Relaxed structures from a DFT study of Sc at the Σ9 (221)[1-10] symmetric tilt grain boundary in fcc Cu

They can include metastable forms and reference structures, such as a clean host or a free molecule. Learned potentials proposed many of the starting structures, and made any amorphous part.

A periodic cell (Cu159Sc), relaxed in r2SCAN with the first 24 atoms held:
160
Lattice="5.0567 7.5851 0 -5.0567 7.5851 0 0 0 24.3459" pbc="T T T"
Cu 0 0.867 0.545
Cu -2.528 8.452 0.545
Cu 0 8.452 0.545
Cu 2.528 8.452 0.545
Cu -1.264 2.915 1.049
Cu 1.264 2.915 1.049
Cu -1.264 10.5 1.049
Cu 1.264 10.5 1.049
Cu -2.529 5.087 1.557
Cu 0 5.087 1.557
Cu 2.529 5.087 1.557
Cu 0 12.672 1.557
Cu -3.793 8.88 22.789
Cu -1.264 8.88 22.789
Cu 1.264 8.88 22.789
Cu 3.793 8.88 22.789
Cu -2.529 6.708 23.297
Cu 0 6.707 23.297
Cu 2.529 6.708 23.297
Cu 0 14.293 23.297
Cu -1.264 4.66 23.801
Cu 1.264 4.66 23.801
Cu -1.264 12.245 23.801
Cu 1.264 12.245 23.801
Cu -3.79 7.145 2.213
Cu -1.261 7.145 2.213
Cu 1.268 7.143 2.209
Cu 3.795 7.143 2.209
Cu 0.007 1.678 2.854
Cu -2.522 9.263 2.856
Cu 0.007 9.263 2.854
Cu 2.536 9.264 2.852
Cu -1.257 3.815 3.379
Cu 1.272 3.813 3.381
Cu -1.258 11.398 3.382
Cu 1.27 11.399 3.379
Cu -2.52 5.912 3.973
Cu 0.01 5.909 3.979
Cu 2.536 5.907 3.981
Cu 0.006 13.494 3.98
Cu -3.782 8.003 4.615
Cu -1.252 8.004 4.615
Cu 1.277 8.001 4.607
Cu 3.803 8 4.607
Cu 0.014 2.541 5.182
Cu -2.516 10.124 5.189
Cu 0.011 10.127 5.182
Cu 2.541 10.128 5.18
Cu -1.251 4.66 5.751
Cu 1.281 4.652 5.762
Cu -1.253 12.237 5.762
Cu 1.279 12.246 5.751
Cu 0.019 6.749 6.383
Cu 2.545 6.745 6.382
Cu -2.512 6.753 6.377
Cu 0.014 14.335 6.383
Cu -3.775 8.85 6.987
Cu 1.282 8.847 6.967
Cu 3.81 8.847 6.968
Cu -1.247 8.851 6.987
Cu 0.016 3.393 7.52
Cu -2.51 10.967 7.547
Cu 0.021 10.978 7.52
Cu 2.547 10.988 7.523
Cu -1.247 5.506 8.14
Cu 1.289 13.091 8.14
Cu 1.285 5.496 8.153
Cu -1.243 13.081 8.152
Cu -5.032 7.585 8.79
Cu -2.504 7.592 8.807
Cu 0.022 7.586 8.788
Cu 2.552 7.573 8.778
Cu -1.251 2.134 9.284
Cu 1.283 2.122 9.343
Cu -1.234 9.706 9.342
Cu 1.3 9.72 9.283
Cu 0.009 4.247 9.867
Cu 2.555 4.244 9.906
Cu -2.502 4.266 9.903
Cu 0.044 11.832 9.867
Cu -3.779 6.286 10.578
Cu -1.218 6.288 10.575
Cu 1.298 6.276 10.609
Cu 3.819 6.277 10.61
Cu -0.054 0.909 11.125
Cu 0.113 8.492 11.124
Cu 2.558 8.466 11.105
Cu -1.267 2.965 11.592
Cu 1.211 3.133 11.622
Sc -2.5 8.519 11.584
Cu 1.324 10.549 11.591
Cu -1.155 10.717 11.621
Cu -2.498 6.351 12.732
Cu -0.018 6.686 12.692
Cu 2.556 6.735 12.712
Cu 0.074 14.272 12.692
Cu -1.147 4.533 13.329
Cu 1.318 4.714 13.319
Cu 1.207 12.12 13.326
Cu -1.258 12.299 13.319
Cu 0.063 2.399 13.689
Cu -0.009 9.989 13.691
Cu 2.556 10.008 13.72
Cu -2.502 10.152 13.774
Cu -3.721 7.968 14.355
Cu -1.284 7.97 14.353
Cu 1.27 7.981 14.397
Cu 3.837 7.979 14.399
Cu -2.504 5.832 15.082
Cu 0.008 5.9 15.066
Cu 2.552 5.919 15.084
Cu 0.039 13.485 15.066
Cu -1.24 3.704 15.6
Cu 1.272 3.761 15.598
Cu -1.231 11.348 15.6
Cu 1.281 11.29 15.599
Cu 0.035 1.637 16.155
Cu -2.508 9.245 16.159
Cu 0.005 9.223 16.156
Cu 2.549 9.212 16.167
Cu -3.766 7.154 16.808
Cu -1.255 7.154 16.808
Cu 1.272 7.154 16.822
Cu 3.821 7.153 16.823
Cu -2.512 5.013 17.393
Cu 0.007 5.027 17.39
Cu 2.544 5.028 17.39
Cu 0.026 12.613 17.39
Cu -1.249 2.901 17.96
Cu 1.278 2.914 17.956
Cu -1.247 10.5 17.956
Cu 1.279 10.486 17.96
Cu 0.017 0.832 18.586
Cu -2.515 8.42 18.578
Cu 0.01 8.417 18.585
Cu 2.542 8.412 18.589
Cu -3.777 6.314 19.17
Cu -1.255 6.314 19.17
Cu 1.274 6.309 19.17
Cu 3.807 6.309 19.17
Cu -2.518 4.181 19.737
Cu 0.009 4.181 19.735
Cu 2.538 4.182 19.736
Cu 0.012 11.767 19.735
Cu -1.257 2.095 20.367
Cu 1.272 2.097 20.364
Cu -1.257 9.681 20.364
Cu 1.272 9.68 20.367
Cu -5.05 7.591 20.968
Cu -2.521 7.595 20.968
Cu 0.006 7.591 20.969
Cu 2.535 7.59 20.97
Cu -1.259 5.458 21.493
Cu 1.269 5.457 21.492
Cu -1.258 13.042 21.492
Cu 1.27 13.044 21.493
Cu 0.003 3.344 22.135
Cu -2.526 10.929 22.135
Cu 0.002 10.928 22.135
Cu 2.531 10.928 22.136

A periodic cell (Cu159Sc), relaxed in r2SCAN with the first 24 atoms held:
160
Lattice="5.0567 7.5851 0 -5.0567 7.5851 0 0 0 24.3459" pbc="T T T"
Cu 0 0.867 0.545
Cu -2.528 8.452 0.545
Cu 0 8.452 0.545
Cu 2.528 8.452 0.545
Cu -1.264 2.915 1.049
Cu 1.264 2.915 1.049
Cu -1.264 10.5 1.049
Cu 1.264 10.5 1.049
Cu -2.529 5.087 1.557
Cu 0 5.087 1.557
Cu 2.529 5.087 1.557
Cu 0 12.672 1.557
Cu -3.793 8.88 22.789
Cu -1.264 8.88 22.789
Cu 1.264 8.88 22.789
Cu 3.793 8.88 22.789
Cu -2.529 6.708 23.297
Cu 0 6.707 23.297
Cu 2.529 6.708 23.297
Cu 0 14.293 23.297
Cu -1.264 4.66 23.801
Cu 1.264 4.66 23.801
Cu -1.264 12.245 23.801
Cu 1.264 12.245 23.801
Cu -3.79 7.134 2.209
Cu -1.26 7.131 2.205
Cu 1.268 7.134 2.209
Cu 3.796 7.136 2.208
Cu -2.52 9.243 2.847
Cu 0.008 9.243 2.847
Cu 0.007 1.663 2.855
Cu 2.537 9.248 2.854
Cu -1.257 3.792 3.384
Cu 1.271 3.792 3.378
Cu -1.257 11.377 3.36
Cu 1.273 11.377 3.378
Cu -2.518 5.88 3.978
Cu 0.008 5.88 3.978
Cu 2.537 5.882 3.973
Cu 0.01 13.468 3.973
Cu -3.779 7.967 4.605
Cu -1.251 7.96 4.602
Cu 1.277 7.965 4.605
Cu 3.806 7.971 4.608
Cu 0.013 2.507 5.186
Cu -2.511 10.087 5.158
Cu 0.012 10.085 5.158
Cu 2.544 10.093 5.186
Cu -1.248 12.19 5.723
Cu -1.248 4.613 5.769
Cu 1.277 4.613 5.759
Cu 1.282 12.198 5.759
Cu -2.51 6.693 6.385
Cu 0.021 6.693 6.387
Cu 2.549 6.695 6.374
Cu 0.019 14.282 6.373
Cu -3.77 8.796 6.953
Cu -1.244 8.785 6.954
Cu 1.284 8.794 6.953
Cu 3.813 8.803 6.972
Cu 0.02 3.344 7.546
Cu -2.512 10.899 7.486
Cu 0.026 10.897 7.485
Cu 2.55 10.929 7.546
Cu -1.237 12.977 8.104
Cu -1.238 5.444 8.173
Cu 1.292 5.447 8.173
Cu 1.288 13.033 8.173
Cu -2.498 7.525 8.782
Cu 0.025 7.525 8.785
Cu 2.56 7.506 8.77
Cu 0.024 15.093 8.768
Cu 1.263 2.027 9.284
Cu -1.236 2.056 9.317
Cu -1.237 9.638 9.281
Cu 1.323 9.61 9.285
Cu 2.487 4.077 9.815
Cu 0.104 11.661 9.813
Cu -2.476 4.193 9.936
Cu 0.01 4.195 9.938
Cu -1.234 6.265 10.637
Cu -3.69 6.247 10.65
Cu 1.224 6.255 10.65
Sc 3.823 6.038 10.762
Cu 0.062 0.865 11.129
Cu -2.476 8.484 11.125
Cu 0.019 8.486 11.128
Cu 2.537 8.453 11.134
Cu -1.229 2.897 11.636
Cu 1.3 2.945 11.618
Cu 1.296 10.534 11.617
Cu -1.231 10.609 11.605
Cu -2.486 6.776 12.752
Cu 0.007 6.774 12.751
Cu 2.497 6.814 12.839
Cu 0.082 14.403 12.84
Cu -1.24 4.69 13.199
Cu 1.301 4.709 13.2
Cu 1.278 12.298 13.198
Cu -1.237 12.31 13.307
Cu 0.037 2.525 13.735
Cu -2.491 10.122 13.726
Cu 0.019 10.12 13.725
Cu 2.546 10.111 13.734
Cu -1.239 8.076 14.428
Cu -3.736 8.093 14.467
Cu 1.258 8.092 14.466
Cu 3.816 8.079 14.454
Cu -2.505 5.932 15.039
Cu 0.02 5.931 15.04
Cu 2.542 5.939 15.088
Cu 0.029 13.526 15.089
Cu -1.243 3.798 15.553
Cu 1.288 3.8 15.557
Cu -1.243 11.379 15.601
Cu 1.282 11.385 15.555
Cu 0.021 1.721 16.196
Cu -2.499 9.312 16.204
Cu 0.012 9.311 16.203
Cu 2.547 9.307 16.196
Cu -3.771 7.203 16.821
Cu -1.247 7.198 16.809
Cu 1.277 7.203 16.821
Cu 3.809 7.204 16.83
Cu -2.512 5.065 17.369
Cu 0.016 5.065 17.369
Cu 2.544 5.065 17.391
Cu 0.017 12.65 17.39
Cu -1.249 2.966 17.963
Cu 1.279 2.964 17.966
Cu -1.249 10.548 17.988
Cu 1.28 10.55 17.966
Cu 0.013 0.873 18.594
Cu -2.515 8.456 18.591
Cu 0.012 8.455 18.59
Cu 2.541 8.459 18.594
Cu -3.78 6.343 19.166
Cu -1.253 6.341 19.162
Cu 1.275 6.342 19.167
Cu 3.804 6.345 19.175
Cu -2.518 4.216 19.736
Cu 0.01 4.215 19.736
Cu 2.537 4.215 19.745
Cu 0.012 11.801 19.744
Cu -1.257 2.124 20.369
Cu 1.272 2.122 20.369
Cu -1.256 9.704 20.375
Cu 1.271 9.707 20.369
Cu 0.007 0.028 20.971
Cu -2.522 7.609 20.967
Cu 0.006 7.609 20.967
Cu 2.534 7.612 20.97
Cu -1.259 5.473 21.492
Cu 1.269 5.475 21.494
Cu -1.258 13.059 21.496
Cu 1.27 13.059 21.494
Cu 0.003 3.353 22.138
Cu -2.526 10.938 22.138
Cu 0.003 10.938 22.139
Cu 2.531 10.938 22.138

A periodic cell (Cu159Sc), relaxed in r2SCAN with the first 24 atoms held:
160
Lattice="5.0567 7.5851 0 -5.0567 7.5851 0 0 0 24.3459" pbc="T T T"
Cu 0 0.867 0.545
Cu -2.528 8.452 0.545
Cu 0 8.452 0.545
Cu 2.528 8.452 0.545
Cu -1.264 2.915 1.049
Cu 1.264 2.915 1.049
Cu -1.264 10.5 1.049
Cu 1.264 10.5 1.049
Cu -2.529 5.087 1.557
Cu 0 5.087 1.557
Cu 2.529 5.087 1.557
Cu 0 12.672 1.557
Cu -3.793 8.88 22.789
Cu -1.264 8.88 22.789
Cu 1.264 8.88 22.789
Cu 3.793 8.88 22.789
Cu -2.529 6.708 23.297
Cu 0 6.707 23.297
Cu 2.529 6.708 23.297
Cu 0 14.293 23.297
Cu -1.264 4.66 23.801
Cu 1.264 4.66 23.801
Cu -1.264 12.245 23.801
Cu 1.264 12.245 23.801
Cu -3.788 7.134 2.211
Cu -1.26 7.134 2.211
Cu 1.268 7.136 2.213
Cu 3.797 7.137 2.213
Cu 0.009 1.663 2.853
Cu -2.519 9.245 2.853
Cu 0.009 9.247 2.853
Cu 2.537 9.25 2.854
Cu -1.256 3.798 3.381
Cu 1.276 3.8 3.372
Cu -1.256 11.384 3.373
Cu 1.276 11.383 3.381
Cu -2.517 5.887 3.986
Cu 0.011 5.888 3.983
Cu 2.54 5.882 3.964
Cu 0.012 13.472 3.983
Cu -3.779 7.97 4.614
Cu -1.248 7.97 4.614
Cu 1.28 7.975 4.612
Cu 3.808 7.977 4.611
Cu 0.027 2.521 5.165
Cu -2.51 10.095 5.175
Cu 0.008 10.105 5.166
Cu 2.546 10.101 5.184
Cu -1.246 4.621 5.766
Cu 1.28 4.614 5.751
Cu -1.242 12.199 5.75
Cu 1.285 12.206 5.766
Cu -2.505 6.704 6.395
Cu 0.03 6.709 6.4
Cu 2.554 6.684 6.363
Cu 0.017 14.295 6.4
Cu -3.759 8.813 6.967
Cu -1.248 8.813 6.968
Cu 1.272 8.821 6.96
Cu 3.835 8.82 6.96
Cu 0.016 3.332 7.523
Cu -2.503 10.934 7.524
Cu 0.035 10.917 7.524
Cu 2.554 10.925 7.553
Cu -1.194 12.978 8.15
Cu -1.248 5.434 8.176
Cu 1.254 5.392 8.15
Cu 1.307 13.018 8.175
Cu -4.953 7.522 8.788
Cu -2.499 7.529 8.792
Cu -0.045 7.524 8.787
Sc 2.558 7.51 8.947
Cu 1.304 2.099 9.3
Cu -1.203 2.162 9.336
Cu -1.239 9.685 9.302
Cu 1.264 9.75 9.336
Cu 0.039 4.228 9.938
Cu 2.563 4.219 9.919
Cu 0.03 11.816 9.94
Cu -2.493 4.232 9.961
Cu -3.753 6.262 10.657
Cu -1.236 6.259 10.659
Cu 1.264 6.146 10.795
Cu 3.859 6.151 10.791
Cu 0.008 0.854 11.09
Cu 0.078 8.436 11.089
Cu -2.485 8.454 11.11
Cu 2.571 8.534 11.367
Cu 1.307 2.914 11.623
Cu -1.199 2.973 11.645
Cu -1.224 10.5 11.624
Cu 1.28 10.558 11.645
Cu 2.554 6.705 12.797
Cu -2.503 6.767 12.752
Cu 0.001 6.78 12.775
Cu 0.049 14.366 12.775
Cu -1.243 4.708 13.235
Cu 1.272 4.673 13.229
Cu -1.222 12.259 13.229
Cu 1.292 12.293 13.235
Cu 0.029 2.511 13.747
Cu -2.498 10.099 13.736
Cu 0.033 10.098 13.746
Cu 2.559 10.114 13.743
Cu -3.763 8.06 14.437
Cu -1.242 8.06 14.437
Cu 1.296 8.057 14.427
Cu 3.812 8.057 14.428
Cu -2.506 5.93 15.056
Cu 0.028 5.926 15.055
Cu 2.551 5.909 15.067
Cu 0.017 13.511 15.056
Cu -1.24 3.794 15.571
Cu 1.286 3.783 15.572
Cu -1.24 11.368 15.572
Cu 1.287 11.379 15.571
Cu 0.019 1.703 16.19
Cu -2.506 9.29 16.192
Cu 0.025 9.288 16.189
Cu 2.55 9.293 16.189
Cu -3.776 7.19 16.815
Cu -1.244 7.19 16.814
Cu 1.283 7.191 16.815
Cu 3.81 7.191 16.815
Cu -2.511 5.061 17.38
Cu 0.02 5.061 17.379
Cu 2.546 5.055 17.382
Cu 0.015 12.645 17.379
Cu -1.247 2.955 17.963
Cu 1.28 2.953 17.966
Cu -1.247 10.538 17.966
Cu 1.281 10.54 17.962
Cu 0.013 0.864 18.589
Cu -2.515 8.448 18.587
Cu 0.014 8.449 18.588
Cu 2.542 8.449 18.587
Cu -3.78 6.337 19.166
Cu -1.25 6.338 19.166
Cu 1.277 6.337 19.167
Cu 3.804 6.338 19.167
Cu -2.517 4.209 19.736
Cu 0.012 4.21 19.737
Cu 2.54 4.209 19.739
Cu 0.011 11.794 19.737
Cu -1.256 2.117 20.366
Cu 1.272 2.116 20.368
Cu -1.257 9.701 20.368
Cu 1.272 9.702 20.366
Cu 0.006 0.022 20.968
Cu -2.521 7.607 20.968
Cu 0.008 7.608 20.968
Cu 2.536 7.609 20.968
Cu -1.259 5.47 21.492
Cu 1.27 5.472 21.493
Cu -1.259 13.057 21.493
Cu 1.27 13.055 21.492
Cu 0.002 3.351 22.136
Cu -2.526 10.936 22.138
Cu 0.002 10.936 22.136
Cu 2.531 10.936 22.136

A periodic cell (Cu159Sc), relaxed in r2SCAN with the first 24 atoms held:
160
Lattice="5.0567 7.5851 0 -5.0567 7.5851 0 0 0 24.3459" pbc="T T T"
Cu 0 0.867 0.545
Cu -2.528 8.452 0.545
Cu 0 8.452 0.545
Cu 2.528 8.452 0.545
Cu -1.264 2.915 1.049
Cu 1.264 2.915 1.049
Cu -1.264 10.5 1.049
Cu 1.264 10.5 1.049
Cu -2.529 5.087 1.557
Cu 0 5.087 1.557
Cu 2.529 5.087 1.557
Cu 0 12.672 1.557
Cu -3.793 8.88 22.789
Cu -1.264 8.88 22.789
Cu 1.264 8.88 22.789
Cu 3.793 8.88 22.789
Cu -2.529 6.708 23.297
Cu 0 6.707 23.297
Cu 2.529 6.708 23.297
Cu 0 14.293 23.297
Cu -1.264 4.66 23.801
Cu 1.264 4.66 23.801
Cu -1.264 12.245 23.801
Cu 1.264 12.245 23.801
Cu -3.789 7.138 2.214
Cu -1.261 7.139 2.215
Cu 1.268 7.138 2.213
Cu 3.796 7.138 2.213
Cu -2.521 9.258 2.847
Cu 0.007 1.67 2.857
Cu 0.008 9.255 2.857
Cu 2.536 9.255 2.857
Cu -1.257 3.803 3.382
Cu 1.272 3.804 3.383
Cu -1.255 11.389 3.383
Cu 1.273 11.388 3.383
Cu -2.519 5.891 3.985
Cu 0.009 5.892 3.984
Cu 2.538 5.892 3.985
Cu 0.01 13.477 3.983
Cu -3.775 7.99 4.607
Cu -1.255 7.989 4.608
Cu 1.279 7.984 4.612
Cu 3.805 7.983 4.612
Cu 0.014 2.528 5.187
Cu -2.513 10.114 5.177
Cu 0.015 10.113 5.188
Cu 2.544 10.111 5.186
Cu -1.247 4.626 5.773
Cu 1.281 4.629 5.771
Cu -1.248 12.214 5.771
Cu 1.279 12.211 5.773
Cu -2.509 6.714 6.385
Cu 0.009 6.721 6.371
Cu 2.547 6.713 6.389
Cu 0.03 14.306 6.37
Cu -3.768 8.834 6.961
Cu -1.247 8.834 6.962
Cu 1.284 8.827 6.967
Cu 3.814 8.829 6.966
Cu 0.028 3.366 7.565
Cu -2.505 10.949 7.565
Cu 2.551 10.943 7.552
Cu 0.017 10.951 7.565
Cu -1.245 5.445 8.18
Cu 1.272 5.454 8.17
Cu -1.221 13.039 8.169
Cu 1.296 13.03 8.18
Cu -5.017 7.546 8.727
Cu -2.503 7.543 8.744
Cu 0.013 7.544 8.731
Cu 2.555 7.544 8.764
Cu -1.244 2.085 9.313
Cu 1.27 2.079 9.317
Cu -1.213 9.663 9.316
Cu 1.3 9.67 9.312
Cu -2.497 4.188 9.969
Cu -0.024 4.198 9.996
Cu 0.085 11.781 9.996
Sc 2.561 4.258 10.255
Cu -3.745 6.258 10.601
Cu -1.248 6.259 10.602
Cu 1.224 6.395 10.566
Cu 3.894 6.395 10.563
Cu 0.031 0.835 11.079
Cu -2.492 8.398 11.055
Cu 0.043 8.424 11.081
Cu 2.566 8.449 11.134
Cu -1.235 2.873 11.67
Cu 1.304 10.46 11.669
Cu 1.241 2.71 11.778
Cu -1.174 10.297 11.777
Cu 2.55 6.642 12.662
Cu -2.508 6.716 12.716
Cu 0.013 6.702 12.71
Cu 0.028 14.284 12.709
Cu 1.272 4.631 13.185
Cu -1.253 4.662 13.229
Cu -1.228 12.215 13.188
Cu 1.294 12.245 13.232
Cu -0.013 2.516 13.837
Cu -2.502 10.108 13.824
Cu 0.065 10.098 13.838
Cu 2.555 10.085 13.772
Cu -3.779 8.031 14.389
Cu -1.236 8.03 14.391
Cu 1.297 8.005 14.371
Cu 3.804 8.006 14.37
Cu -2.51 5.922 15.035
Cu 0.02 5.904 15.03
Cu 2.547 5.892 15.007
Cu 0.017 13.489 15.03
Cu -1.254 3.793 15.594
Cu 1.278 3.789 15.594
Cu -1.239 11.374 15.596
Cu 1.293 11.379 15.596
Cu 0.013 1.675 16.186
Cu -2.511 9.264 16.183
Cu 0.022 9.258 16.187
Cu 2.545 9.262 16.166
Cu -3.779 7.174 16.799
Cu -1.249 7.173 16.799
Cu 1.281 7.169 16.787
Cu 3.805 7.169 16.786
Cu -2.514 5.06 17.384
Cu 0.013 5.055 17.381
Cu 2.543 5.055 17.372
Cu 0.017 12.64 17.382
Cu -1.253 2.941 17.959
Cu 1.276 2.94 17.963
Cu -1.25 10.525 17.964
Cu 1.279 10.525 17.959
Cu 0.009 0.849 18.578
Cu -2.518 8.437 18.58
Cu 0.012 8.433 18.579
Cu 2.539 8.434 18.572
Cu -3.782 6.332 19.167
Cu -1.254 6.332 19.166
Cu 1.274 6.331 19.159
Cu 3.803 6.331 19.159
Cu -2.519 4.202 19.734
Cu 0.009 4.202 19.735
Cu 2.538 4.203 19.731
Cu 0.01 11.787 19.735
Cu -1.259 2.108 20.36
Cu 1.269 2.109 20.363
Cu -1.258 9.694 20.363
Cu 1.271 9.693 20.36
Cu 0.005 0.018 20.966
Cu -2.523 7.604 20.966
Cu 0.007 7.603 20.966
Cu 2.534 7.602 20.963
Cu -1.26 5.468 21.491
Cu 1.269 5.468 21.489
Cu -1.259 13.053 21.489
Cu 1.269 13.053 21.491
Cu 0.002 3.349 22.132
Cu -2.527 10.935 22.132
Cu 0.002 10.934 22.133
Cu 2.53 10.934 22.133

A periodic cell (Cu159Sc), relaxed in r2SCAN with the first 24 atoms held:
160
Lattice="5.0567 7.5851 0 -5.0567 7.5851 0 0 0 24.3459" pbc="T T T"
Cu 0 0.867 0.545
Cu -2.528 8.452 0.545
Cu 0 8.452 0.545
Cu 2.528 8.452 0.545
Cu -1.264 2.915 1.049
Cu 1.264 2.915 1.049
Cu -1.264 10.5 1.049
Cu 1.264 10.5 1.049
Cu -2.529 5.087 1.557
Cu 0 5.087 1.557
Cu 2.529 5.087 1.557
Cu 0 12.672 1.557
Cu -3.793 8.88 22.789
Cu -1.264 8.88 22.789
Cu 1.264 8.88 22.789
Cu 3.793 8.88 22.789
Cu -2.529 6.708 23.297
Cu 0 6.707 23.297
Cu 2.529 6.708 23.297
Cu 0 14.293 23.297
Cu -1.264 4.66 23.801
Cu 1.264 4.66 23.801
Cu -1.264 12.245 23.801
Cu 1.264 12.245 23.801
Cu -3.79 7.143 2.212
Cu -1.261 7.139 2.188
Cu 1.269 7.143 2.212
Cu 3.796 7.144 2.216
Cu 0.007 1.676 2.859
Cu -2.521 9.261 2.851
Cu 0.009 9.261 2.851
Cu 2.538 9.261 2.859
Cu -1.256 3.808 3.381
Cu 1.273 3.812 3.379
Cu -1.256 11.4 3.378
Cu 1.273 11.397 3.379
Cu -2.514 5.908 3.968
Cu 0.006 5.907 3.968
Cu 2.54 5.91 3.984
Cu 0.009 13.495 3.984
Cu -3.78 8 4.619
Cu -1.25 7.984 4.578
Cu 1.28 8 4.619
Cu 3.807 8 4.625
Cu 0.018 2.54 5.192
Cu -2.512 10.125 5.172
Cu 0.017 10.126 5.171
Cu 2.543 10.126 5.192
Cu 1.271 4.662 5.744
Cu 1.294 12.248 5.743
Cu -1.246 4.651 5.759
Cu -1.246 12.242 5.761
Cu -2.513 6.733 6.374
Cu 0.027 6.732 6.373
Cu 2.551 6.744 6.401
Cu 0.019 14.33 6.401
Cu -1.239 8.816 6.912
Cu -3.763 8.859 6.994
Cu 1.281 8.859 6.994
Cu 3.816 8.856 6.986
Cu 0.016 3.407 7.55
Cu -2.527 10.991 7.507
Cu 0.05 10.992 7.505
Cu 2.563 10.992 7.549
Cu -1.237 5.499 8.162
Cu 1.307 5.466 8.163
Cu -1.237 13.053 8.188
Cu 1.276 13.054 8.161
Cu -2.555 7.53 8.764
Cu 0.086 7.529 8.761
Cu -5.046 7.58 8.794
Cu 2.576 7.579 8.793
Cu -1.234 2.149 9.322
Cu 1.218 2.139 9.333
Cu 1.371 9.721 9.334
Sc -1.234 9.674 9.396
Cu -2.482 4.31 9.964
Cu 0.017 4.311 9.965
Cu 2.529 4.333 9.995
Cu 0.064 11.915 9.991
Cu 3.827 6.337 10.627
Cu -3.745 6.38 10.611
Cu -1.231 6.43 10.579
Cu 1.283 6.382 10.611
Cu 0.02 0.902 11.17
Cu 2.584 8.488 11.168
Cu -2.536 8.499 11.403
Cu 0.083 8.498 11.395
Cu -1.228 2.964 11.619
Cu 1.295 2.976 11.618
Cu 1.307 10.561 11.619
Cu -1.227 10.633 11.736
Cu -2.486 6.565 12.729
Cu 0.008 6.568 12.728
Cu 2.536 6.685 12.722
Cu 0.044 14.269 12.723
Cu -1.238 4.574 13.313
Cu 1.31 4.62 13.294
Cu 1.27 12.203 13.295
Cu -1.24 12.289 13.346
Cu 0.034 2.432 13.722
Cu 2.554 10.018 13.723
Cu 0.033 10.049 13.757
Cu -2.502 10.05 13.755
Cu -3.748 7.978 14.381
Cu -1.24 7.977 14.359
Cu 1.27 7.978 14.38
Cu 3.818 7.978 14.398
Cu -2.499 5.871 15.071
Cu 0.015 5.871 15.07
Cu 2.538 5.898 15.079
Cu 0.035 13.483 15.079
Cu -1.242 3.716 15.6
Cu 1.284 3.733 15.589
Cu -1.243 11.327 15.599
Cu 1.288 11.318 15.59
Cu 0.026 1.636 16.166
Cu -2.503 9.226 16.165
Cu 0.016 9.225 16.166
Cu 2.544 9.22 16.165
Cu -3.768 7.151 16.815
Cu -1.246 7.151 16.809
Cu 1.276 7.15 16.815
Cu 3.81 7.15 16.819
Cu -2.511 5.019 17.388
Cu 0.015 5.019 17.388
Cu 2.545 5.022 17.391
Cu 0.018 12.607 17.39
Cu -1.249 2.904 17.962
Cu 1.281 2.908 17.956
Cu -1.249 10.496 17.961
Cu 1.278 10.493 17.956
Cu 0.014 0.829 18.586
Cu -2.515 8.416 18.585
Cu 0.012 8.416 18.586
Cu 2.54 8.414 18.586
Cu -3.779 6.31 19.168
Cu -1.252 6.31 19.167
Cu 1.275 6.31 19.169
Cu 3.805 6.31 19.171
Cu -2.518 4.18 19.736
Cu 0.011 4.18 19.735
Cu 2.539 4.182 19.738
Cu 0.011 11.767 19.738
Cu -1.257 2.094 20.367
Cu 1.272 2.095 20.365
Cu -1.257 9.68 20.366
Cu 1.272 9.68 20.365
Cu -5.049 7.591 20.969
Cu -2.521 7.592 20.968
Cu 0.006 7.591 20.968
Cu 2.535 7.591 20.97
Cu -1.259 5.457 21.49
Cu 1.269 5.458 21.492
Cu -1.259 13.043 21.493
Cu 1.27 13.043 21.492
Cu 0.003 3.344 22.136
Cu -2.526 10.928 22.136
Cu 0.003 10.928 22.136
Cu 2.531 10.928 22.137
